Relaxed point defects in InAl2Sb3 (Cc)

Each is one defect in a periodic cell, named by the atoms that it adds and removes. Nearby atoms may have rearranged, and its site needn't be the most stable one. Unless it was free, the lattice is the bulk crystal's, which may come from another functional.

One interstitial H atom (Al16HIn8Sb24, charge +1), loosely relaxed in r2SCAN+rVV10:
49
Lattice="-6.3758 6.6539 7.2424 -6.3758 -6.6539 7.2424 8.9736 6.6539 7.2431" pbc="T T T"
H -0.25 1.226 1.429
Sb -0.002 1.194 3.172
In -1.342 -1.251 3.689
Sb -5.037 -3.148 6.308
Sb -5.213 1.085 6.305
Sb -1.23 3.454 6.368
Sb -5.046 5.354 6.407
Sb 2.592 5.444 6.439
Sb -1.25 -1.224 6.478
In -2.569 1.139 7.243
Al 1.282 3.294 7.27
Al 5.111 5.524 7.254
Al -2.55 5.574 7.285
Sb -2.491 -3.429 9.947
Sb -6.473 -1.088 9.939
Sb -6.319 3.194 9.936
Sb 1.344 3.208 9.94
Sb -2.636 5.541 9.94
Sb 5.029 5.571 9.917
Sb -2.538 1.207 10.037
Sb 1.318 7.864 10.051
Al -0.021 1.099 10.83
In -3.824 -1.137 10.884
Al -7.678 1.103 10.885
Al -3.829 3.357 10.896
Al 3.846 3.377 10.863
In 0.022 5.512 10.863
Al -3.745 7.753 10.906
Al 3.826 7.753 10.886
Al -7.717 -3.202 10.952
Sb -0.149 1.089 13.498
Sb -7.743 1.097 13.55
Sb -3.763 3.431 13.566
Sb -3.921 7.747 13.566
Sb 0.062 10.082 13.551
Sb 0.04 5.451 13.666
In 2.591 1.105 13.953
In -5.092 1.136 14.495
Al -8.928 3.267 14.526
Al -1.262 3.305 14.497
Al -5.095 5.536 14.509
Al 2.537 5.564 14.517
In -1.266 7.793 14.501
Al 2.54 9.91 14.509
Sb -1.189 3.182 17.168
Sb -5.175 5.554 17.174
Sb -1.221 7.865 17.303
Al -6.364 3.363 18.121
In -2.511 5.49 18.071

One interstitial H atom (Al16HIn8Sb24, charge -1), loosely relaxed in r2SCAN+rVV10:
49
Lattice="-6.3758 6.6539 7.2424 -6.3758 -6.6539 7.2424 8.9736 6.6539 7.2431" pbc="T T T"
Sb 0.079 1.214 2.79
In -1.265 -1.128 3.586
Sb -5.016 -3.255 6.31
Sb -5.298 1.096 6.3
Sb -1.283 3.376 6.27
Sb -1.311 -1.158 6.384
Sb -5.032 5.488 6.417
Sb 2.443 5.176 6.536
Al 4.982 5.516 7.234
Al -2.486 5.559 7.208
Al -6.363 -1.157 7.258
In -2.674 1.137 7.266
Al -6.36 3.347 7.257
Al 1.051 2.679 7.394
H 0.363 1.099 7.811
Sb -2.44 -3.389 9.887
Sb -6.426 -1.104 9.928
Sb -6.281 3.227 9.934
Sb -2.581 5.516 9.872
Sb 5.045 5.566 9.914
Sb 1.384 3.171 10.005
Sb 1.355 7.877 9.966
Sb -2.518 1.211 10.095
Al -3.73 7.76 10.743
Al -7.65 -3.297 10.845
In 0.075 5.53 10.823
Al -7.622 1.105 10.873
Al 3.895 3.361 10.877
Al 3.84 7.764 10.876
In -3.795 -1.156 10.991
Al 0.003 1.106 10.965
Al -3.799 3.392 10.972
Sb -3.602 7.755 13.38
Sb -7.63 1.094 13.541
Sb 0.135 10.184 13.531
Sb -0.17 1.096 13.616
Sb -3.897 3.694 13.637
Sb 0.116 5.37 13.641
In -4.901 1.133 14.361
In 2.528 1.139 14.473
Al -8.866 3.272 14.459
Al -1.383 3.331 14.472
In -1.02 7.801 14.455
Al -5.3 6.118 14.614
Sb -1.183 3.211 17.154
Sb -5.143 5.604 17.227
Sb -1.158 7.87 17.262
Al -6.316 3.366 18.088
In -2.476 5.524 18.096

One interstitial H atom (Al16HIn8Sb24, atomic moments summing to 0.4 μB), loosely relaxed in r2SCAN+rVV10:
49
Lattice="-6.3758 6.6539 7.2424 -6.3758 -6.6539 7.2424 8.9736 6.6539 7.2431" pbc="T T T"
Sb 0.027 1.23 2.821
In -1.225 -1.143 3.67
Al -1.393 3.301 3.66
Sb -5.042 -3.207 6.343
Sb -5.189 1.094 6.33
Sb -1.21 3.455 6.322
Sb -5.095 5.442 6.42
Sb -1.22 -1.214 6.467
Sb 2.656 5.441 6.507
Al -2.585 5.548 7.245
In -6.384 -5.509 7.256
In -2.529 1.142 7.253
Al -6.39 3.283 7.273
Al 1.293 3.294 7.269
Al 5.163 5.552 7.32
Sb -6.969 -1.095 9.777
Sb -2.414 -3.518 9.943
Sb -6.329 3.189 9.948
Sb 1.342 3.26 9.945
Sb -2.725 5.552 9.905
Sb 5.108 5.56 9.981
Sb -2.437 1.276 10.054
Sb 1.316 7.818 10.068
H -5.18 -1.105 10.441
In -0.09 5.509 10.837
Al 0.056 1.137 10.897
Al -7.776 1.169 10.898
Al -3.844 3.351 10.909
Al 3.823 3.419 10.905
Al 3.823 7.71 10.9
Al -3.844 7.765 10.904
Al 0.057 9.994 10.902
In -3.466 -1.147 10.976
Sb -7.735 1.086 13.56
Sb -0.06 1.098 13.564
Sb -3.761 3.44 13.58
Sb 0.012 5.441 13.631
Sb -3.904 7.751 13.568
Sb 0.09 10.095 13.577
Al 2.531 5.55 14.424
In -5.078 1.132 14.501
Al -8.914 3.282 14.518
Al -1.261 3.281 14.514
Al -5.082 5.552 14.535
In -1.25 7.8 14.499
Sb -1.269 3.171 17.188
Sb -5.185 5.561 17.196
Sb -1.297 7.91 17.302
In -2.533 5.514 18.101
